Relaxed structures from a DFT study of Sn on C's site at the perfect 60° dislocation in C (Fd-3m)

They can include metastable forms and reference structures, such as a clean host or a free molecule. Learned potentials proposed many of the starting structures, and made any amorphous part.

Carriers that the clean core traps (C576, charge +2), relaxed in r2SCAN:
576
Lattice="12.0139 -12.4428 -0.6618 14.2418 12.4428 0.4701 0 0 10.0687" pbc="T T T"
C 15.671 -0.23 -0.066
C 17.026 0.331 -0.08
C 12.979 -10.641 0.025
C 14.507 -10.136 0.042
C 10.178 -2.402 0.028
C 14.498 -2.34 0.019
C 11.557 -1.851 -0.011
C 15.926 -1.789 0.02
C 10.147 -10.105 0.057
C 10.252 -8.561 0.098
C 14.616 -8.582 0.075
C 11.71 -8.052 0.08
C 16.134 -8.088 0.107
C 11.746 -6.506 0.091
C 16.153 -6.503 0.113
C 8.887 -6.01 0.147
C 13.198 -5.986 0.081
C 8.872 -4.508 0.132
C 13.165 -4.43 0.064
C 17.617 -4.362 0.134
C 10.271 -3.95 0.079
C 14.607 -3.9 0.063
C 7.422 -2.12 0.14
C 7.452 -6.494 0.222
C 17.645 -5.973 0.153
C 19.12 -3.783 0.181
C 19.058 -2.158 0.16
C 7.205 -0.681 0.197
C 6.018 -4.044 0.325
C 20.821 -1.668 0.311
C 4.584 -4.473 0.396
C 6.041 -2.588 0.36
C 25.5 -0.262 0.43
C 21.178 -0.127 0.37
C 22.689 0.305 0.434
C 3.329 -1.867 0.521
C 22.93 1.857 0.543
C 3.57 -0.314 0.631
C 0.759 0.253 0.635
C 5.081 0.118 0.695
C 20.218 2.579 0.705
C 20.241 4.035 0.74
C 21.676 4.464 0.669
C 5.438 1.659 0.754
C 18.807 6.485 0.843
C 19.054 0.672 0.868
C 7.201 2.149 0.905
C 18.837 2.111 0.925
C 7.139 3.774 0.883
C 8.642 4.353 0.931
C 17.387 4.499 0.933
C 8.614 5.964 0.912
C 17.373 6.001 0.918
C 10.333 1.78 1.044
C 11.761 2.331 1.046
C 16.081 2.393 1.037
C 11.652 3.891 1.002
C 15.989 3.941 0.986
C 13.094 4.421 1.001
C 13.061 5.977 0.984
C 10.106 6.494 0.952
C 14.513 6.497 0.974
C 14.549 8.043 0.984
C 10.125 8.079 0.957
C 11.644 8.573 0.99
C 16.008 8.552 0.966
C 11.753 10.127 1.023
C 16.112 10.096 1.008
C 13.28 10.632 1.04
C 9.234 -0.34 1.145
C 10.588 0.221 1.131
C 14.702 1.842 1.076
C 13.517 -0.263 1.181
C 17.865 -0.116 1.209
C 14.912 0.28 1.166
C 10.813 -10.629 1.295
C 12.3 -10.119 1.294
C 12.413 -8.569 1.329
C 13.9 -8.058 1.334
C 13.932 -6.5 1.342
C 11 -4.453 1.339
C 15.373 -4.407 1.34
C 12.419 -3.919 1.314
C 12.313 -2.362 1.267
C 16.742 -2.282 1.321
C 9.448 -1.919 1.282
C 13.721 -1.826 1.252
C 18.223 -1.667 1.344
C 9.561 -8.038 1.377
C 9.594 -6.516 1.391
C 18.394 -6.505 1.437
C 11.027 -5.994 1.356
C 15.408 -5.982 1.357
C 8.168 -4.051 1.416
C 16.842 -3.856 1.362
C 8.129 -2.584 1.359
C 6.732 -6.004 1.521
C 6.737 -4.529 1.534
C 19.877 -4.321 1.473
C 21.408 -3.825 1.543
C 21.488 -2.251 1.577
C 23.086 -1.778 1.626
C 20.501 0.521 1.586
C 3.891 -3.942 1.69
C 3.96 -2.425 1.741
C 5.364 -2.011 1.701
C 23.328 -0.234 1.68
C 24.843 0.264 1.701
C 22.279 2.409 1.837
C 7.13 -0.622 1.898
C 5.662 -0.497 1.935
C 1.419 -0.274 1.886
C 2.941 0.225 1.91
C 20.852 1.995 1.872
C 22.361 3.93 1.891
C 3.175 1.768 1.962
C 4.77 2.239 2.009
C 4.851 3.814 2.04
C 6.382 4.309 2.109
C 19.526 4.511 2.053
C 19.526 5.989 2.066
C 7.865 6.494 2.145
C 8.036 1.681 2.227
C 18.166 2.491 2.239
C 9.419 3.85 2.219
C 18.111 4.004 2.181
C 10.887 4.4 2.242
C 15.257 4.444 2.243
C 10.852 5.974 2.225
C 15.231 5.986 2.226
C 12.328 6.491 2.239
C 16.662 6.511 2.19
C 12.36 8.05 2.248
C 16.694 8.028 2.204
C 8.342 0.149 2.303
C 12.537 1.816 2.331
C 16.831 1.896 2.308
C 9.519 2.281 2.26
C 13.944 2.353 2.315
C 13.839 3.91 2.268
C 13.847 8.56 2.253
C 13.96 10.11 2.289
C 15.45 10.62 2.289
C 11.348 -0.289 2.424
C 12.74 0.253 2.41
C 17.114 0.352 2.446
C 12.978 -10.641 2.542
C 10.18 -2.404 2.55
C 14.501 -2.336 2.536
C 11.558 -1.852 2.511
C 15.937 -1.785 2.54
C 15.717 -0.229 2.462
C 10.144 -10.105 2.57
C 14.504 -10.135 2.559
C 10.251 -8.561 2.614
C 14.615 -8.582 2.592
C 11.71 -8.052 2.597
C 16.134 -8.087 2.624
C 11.746 -6.505 2.608
C 16.153 -6.503 2.63
C 13.199 -5.986 2.598
C 13.166 -4.429 2.581
C 10.271 -3.952 2.602
C 14.609 -3.899 2.58
C 7.385 -2.041 2.57
C 7.45 -6.5 2.742
C 8.887 -6.016 2.672
C 17.645 -5.973 2.669
C 8.874 -4.517 2.659
C 17.617 -4.361 2.651
C 19.118 -3.782 2.696
C 19.062 -2.152 2.676
C 6.021 -4.025 2.837
C 20.788 -1.67 2.823
C 4.586 -4.464 2.91
C 6.039 -2.551 2.862
C 25.503 -0.262 2.947
C 21.078 -0.128 2.868
C 22.664 0.311 2.935
C 3.337 -1.867 3.045
C 22.922 1.858 3.054
C 3.595 -0.321 3.164
C 5.181 0.119 3.232
C 0.756 0.253 3.152
C 20.22 2.542 3.237
C 21.673 4.455 3.189
C 5.472 1.661 3.277
C 20.238 4.016 3.262
C 7.197 2.142 3.423
C 7.142 3.773 3.404
C 8.642 4.352 3.448
C 17.386 4.508 3.44
C 8.615 5.964 3.43
C 17.372 6.007 3.427
C 18.809 6.491 3.358
C 18.875 2.032 3.53
C 16.079 2.395 3.549
C 11.65 3.889 3.52
C 15.988 3.943 3.497
C 13.093 4.42 3.519
C 13.06 5.977 3.502
C 10.106 6.494 3.469
C 14.513 6.496 3.492
C 14.549 8.043 3.503
C 10.126 8.078 3.475
C 11.644 8.572 3.507
C 16.009 8.552 3.485
C 11.755 10.126 3.54
C 16.115 10.096 3.529
C 10.542 0.22 3.637
C 10.322 1.776 3.559
C 14.701 1.843 3.589
C 11.758 2.327 3.563
C 13.281 10.632 3.557
C 9.145 -0.361 3.654
C 13.519 -0.262 3.69
C 14.911 0.28 3.675
C 10.81 -10.629 3.811
C 12.299 -10.119 3.811
C 12.412 -8.569 3.846
C 12.42 -3.919 3.831
C 12.315 -2.362 3.784
C 16.74 -2.291 3.839
C 9.428 -1.906 3.791
C 13.722 -1.826 3.768
C 17.918 -0.158 3.797
C 13.9 -8.059 3.851
C 9.565 -8.037 3.895
C 9.597 -6.52 3.909
C 13.931 -6.5 3.86
C 11.029 -5.995 3.873
C 15.407 -5.983 3.874
C 11.002 -4.454 3.857
C 15.372 -4.409 3.857
C 8.149 -4.013 3.919
C 16.84 -3.859 3.88
C 8.093 -2.5 3.861
C 18.223 -1.69 3.872
C 18.394 -6.503 3.954
C 6.733 -5.998 4.034
C 6.733 -4.52 4.046
C 19.877 -4.319 3.99
C 21.408 -3.823 4.059
C 21.489 -2.248 4.09
C 23.084 -1.777 4.138
C 3.898 -3.939 4.209
C 5.408 -2.004 4.227
C 23.319 -0.234 4.189
C 24.84 0.265 4.213
C 20.598 0.488 4.165
C 19.129 0.613 4.202
C 3.98 -2.419 4.263
C 1.416 -0.273 4.398
C 2.931 0.225 4.419
C 20.896 2.002 4.398
C 22.3 2.416 4.358
C 22.369 3.933 4.409
C 5.758 -0.531 4.513
C 3.174 1.769 4.473
C 4.771 2.242 4.523
C 4.851 3.816 4.556
C 6.382 4.312 4.626
C 19.523 4.52 4.565
C 19.527 5.995 4.579
C 18.13 2.575 4.74
C 9.417 3.846 4.737
C 18.092 4.041 4.683
C 10.851 5.973 4.742
C 15.232 5.985 4.743
C 7.865 6.496 4.662
C 16.665 6.507 4.708
C 16.698 8.029 4.722
C 8.036 1.658 4.756
C 12.538 1.816 4.847
C 16.811 1.91 4.817
C 9.518 2.273 4.779
C 13.946 2.352 4.832
C 13.84 3.91 4.785
C 10.886 4.398 4.759
C 15.259 4.444 4.76
C 12.328 6.49 4.757
C 12.359 8.049 4.765
C 13.846 8.559 4.77
C 13.959 10.11 4.805
C 15.446 10.62 4.805
C 11.348 -0.289 4.934
C 8.394 0.107 4.891
C 12.742 0.254 4.918
C 11.557 -1.851 5.023
C 15.671 -0.23 4.968
C 17.025 0.331 4.954
C 12.979 -10.641 5.059
C 10.147 -10.105 5.092
C 14.507 -10.136 5.076
C 10.252 -8.561 5.133
C 14.616 -8.582 5.11
C 11.71 -8.052 5.115
C 16.134 -8.088 5.142
C 11.746 -6.506 5.125
C 16.153 -6.503 5.147
C 13.198 -5.986 5.115
C 13.165 -4.43 5.098
C 10.271 -3.95 5.114
C 14.607 -3.9 5.097
C 10.178 -2.402 5.062
C 14.498 -2.34 5.053
C 15.926 -1.789 5.055
C 8.887 -6.01 5.181
C 17.645 -5.973 5.187
C 8.872 -4.508 5.166
C 17.617 -4.362 5.169
C 19.12 -3.783 5.216
C 19.058 -2.158 5.194
C 7.422 -2.12 5.174
C 7.205 -0.681 5.231
C 7.452 -6.494 5.256
C 20.821 -1.668 5.345
C 4.584 -4.473 5.43
C 6.018 -4.044 5.36
C 6.041 -2.588 5.394
C 21.178 -0.127 5.405
C 25.5 -0.262 5.464
C 22.689 0.305 5.468
C 3.329 -1.867 5.556
C 22.93 1.857 5.578
C 3.57 -0.314 5.666
C 5.081 0.118 5.729
C 0.759 0.253 5.669
C 20.218 2.579 5.739
C 21.676 4.464 5.704
C 5.438 1.659 5.789
C 20.241 4.035 5.774
C 19.054 0.672 5.902
C 7.201 2.149 5.939
C 7.139 3.774 5.918
C 8.614 5.964 5.946
C 18.807 6.484 5.877
C 18.837 2.111 5.959
C 11.652 3.891 6.036
C 15.989 3.941 6.02
C 8.642 4.353 5.965
C 13.094 4.421 6.035
C 17.387 4.499 5.968
C 13.061 5.977 6.018
C 17.373 6.001 5.953
C 10.106 6.494 5.986
C 14.513 6.497 6.008
C 14.549 8.043 6.019
C 10.125 8.079 5.992
C 11.644 8.573 6.024
C 16.008 8.552 6.001
C 16.112 10.096 6.042
C 10.333 1.78 6.079
C 14.702 1.842 6.11
C 11.761 2.331 6.081
C 16.081 2.393 6.071
C 11.753 10.127 6.057
C 13.28 10.632 6.075
C 9.234 -0.34 6.179
C 13.517 -0.263 6.215
C 17.865 -0.116 6.243
C 10.588 0.221 6.166
C 14.912 0.28 6.2
C 10.813 -10.629 6.329
C 12.3 -10.119 6.328
C 12.419 -3.919 6.348
C 12.313 -2.362 6.302
C 9.448 -1.919 6.317
C 13.721 -1.826 6.287
C 12.413 -8.569 6.363
C 13.9 -8.058 6.368
C 9.561 -8.038 6.411
C 9.594 -6.516 6.425
C 13.932 -6.5 6.377
C 11.027 -5.994 6.39
C 15.408 -5.982 6.392
C 11 -4.453 6.374
C 15.373 -4.407 6.374
C 16.842 -3.856 6.397
C 8.129 -2.584 6.394
C 16.742 -2.282 6.355
C 18.223 -1.667 6.378
C 18.394 -6.505 6.472
C 19.877 -4.321 6.508
C 8.168 -4.051 6.451
C 6.732 -6.004 6.555
C 6.737 -4.529 6.569
C 21.408 -3.825 6.578
C 21.488 -2.251 6.611
C 20.501 0.521 6.62
C 3.891 -3.942 6.724
C 5.364 -2.011 6.736
C 23.086 -1.778 6.661
C 23.328 -0.234 6.715
C 24.843 0.264 6.736
C 3.96 -2.425 6.775
C 7.13 -0.622 6.932
C 1.419 -0.274 6.92
C 2.941 0.225 6.944
C 20.852 1.995 6.907
C 22.279 2.409 6.871
C 22.361 3.93 6.925
C 5.662 -0.497 6.969
C 3.175 1.768 6.996
C 4.77 2.239 7.044
C 4.852 3.814 7.075
C 6.382 4.309 7.143
C 19.526 4.511 7.087
C 19.526 5.989 7.1
C 18.111 4.004 7.215
C 7.865 6.494 7.179
C 16.662 6.511 7.224
C 16.694 8.028 7.239
C 8.342 0.149 7.337
C 8.036 1.681 7.261
C 16.831 1.896 7.343
C 9.519 2.281 7.295
C 13.944 2.353 7.35
C 18.166 2.491 7.273
C 9.419 3.85 7.254
C 13.839 3.91 7.303
C 10.887 4.4 7.276
C 15.257 4.444 7.277
C 10.852 5.974 7.259
C 15.231 5.986 7.26
C 12.328 6.491 7.274
C 12.36 8.05 7.282
C 13.847 8.56 7.288
C 13.96 10.11 7.323
C 15.45 10.62 7.323
C 12.74 0.253 7.444
C 12.537 1.816 7.366
C 11.558 -1.852 7.545
C 11.348 -0.289 7.458
C 15.717 -0.229 7.496
C 17.114 0.352 7.48
C 12.978 -10.641 7.576
C 10.144 -10.105 7.604
C 14.504 -10.135 7.593
C 10.251 -8.561 7.648
C 14.615 -8.582 7.627
C 11.71 -8.052 7.631
C 11.746 -6.505 7.642
C 13.199 -5.986 7.632
C 13.166 -4.429 7.615
C 10.271 -3.952 7.636
C 14.609 -3.899 7.614
C 10.18 -2.404 7.584
C 14.501 -2.336 7.57
C 7.385 -2.041 7.604
C 15.937 -1.785 7.574
C 16.134 -8.087 7.659
C 16.153 -6.503 7.664
C 8.887 -6.016 7.707
C 17.645 -5.973 7.704
C 8.874 -4.517 7.693
C 17.617 -4.361 7.685
C 19.118 -3.782 7.73
C 19.062 -2.152 7.711
C 7.45 -6.5 7.776
C 4.586 -4.464 7.944
C 6.021 -4.025 7.871
C 6.039 -2.551 7.897
C 20.788 -1.67 7.857
C 21.078 -0.128 7.902
C 25.503 -0.262 7.982
C 22.664 0.311 7.969
C 3.337 -1.867 8.079
C 22.922 1.858 8.089
C 3.595 -0.321 8.199
C 0.756 0.253 8.186
C 21.673 4.455 8.224
C 5.181 0.119 8.266
C 5.472 1.661 8.311
C 20.22 2.542 8.271
C 20.238 4.016 8.296
C 7.142 3.773 8.438
C 18.809 6.491 8.392
C 7.197 2.142 8.457
C 15.988 3.943 8.532
C 8.642 4.352 8.483
C 17.386 4.508 8.474
C 8.615 5.964 8.464
C 13.06 5.977 8.536
C 17.372 6.007 8.461
C 10.106 6.494 8.504
C 14.513 6.496 8.526
C 14.549 8.043 8.537
C 10.126 8.078 8.509
C 11.644 8.572 8.541
C 16.009 8.552 8.52
C 10.322 1.776 8.594
C 14.701 1.843 8.623
C 18.875 2.032 8.564
C 11.758 2.327 8.598
C 16.079 2.395 8.584
C 11.65 3.889 8.554
C 13.093 4.42 8.553
C 11.755 10.126 8.575
C 16.115 10.096 8.564
C 13.281 10.632 8.592
C 9.145 -0.361 8.688
C 13.519 -0.262 8.724
C 10.542 0.22 8.671
C 14.911 0.28 8.71
C 10.81 -10.629 8.845
C 12.299 -10.119 8.845
C 12.315 -2.362 8.818
C 9.428 -1.906 8.825
C 13.722 -1.826 8.802
C 17.918 -0.158 8.831
C 12.412 -8.569 8.88
C 13.9 -8.059 8.885
C 9.565 -8.037 8.929
C 9.597 -6.52 8.943
C 13.931 -6.5 8.894
C 11.029 -5.995 8.908
C 15.407 -5.983 8.909
C 11.002 -4.454 8.891
C 15.372 -4.409 8.892
C 12.42 -3.919 8.865
C 16.84 -3.859 8.914
C 8.093 -2.5 8.895
C 16.74 -2.291 8.873
C 18.223 -1.69 8.907
C 18.394 -6.503 8.989
C 19.877 -4.319 9.025
C 8.149 -4.013 8.953
C 6.733 -5.998 9.068
C 6.733 -4.52 9.081
C 21.408 -3.823 9.093
C 21.489 -2.248 9.124
C 3.898 -3.939 9.243
C 23.084 -1.777 9.172
C 23.319 -0.234 9.223
C 24.84 0.265 9.247
C 20.598 0.488 9.199
C 19.129 0.613 9.236
C 3.98 -2.419 9.297
C 5.408 -2.004 9.261
C 1.416 -0.273 9.432
C 20.896 2.002 9.432
C 22.3 2.416 9.393
C 22.369 3.933 9.444
C 5.758 -0.531 9.548
C 2.931 0.225 9.453
C 3.174 1.769 9.507
C 4.771 2.242 9.557
C 4.851 3.816 9.59
C 19.523 4.52 9.599
C 19.527 5.995 9.613
C 18.092 4.041 9.717
C 6.382 4.312 9.66
C 7.865 6.496 9.696
C 16.665 6.507 9.742
C 8.036 1.658 9.79
C 9.518 2.273 9.813
C 18.13 2.575 9.774
C 9.417 3.846 9.771
C 13.84 3.91 9.82
C 10.886 4.398 9.794
C 15.259 4.444 9.794
C 10.851 5.973 9.776
C 15.232 5.985 9.778
C 12.328 6.49 9.791
C 12.359 8.049 9.8
C 16.698 8.029 9.757
C 13.846 8.559 9.805
C 13.959 10.11 9.84
C 15.446 10.62 9.839
C 8.394 0.107 9.925
C 12.538 1.816 9.881
C 16.811 1.91 9.851
C 13.946 2.352 9.866
C 11.348 -0.289 9.968
C 12.742 0.254 9.953
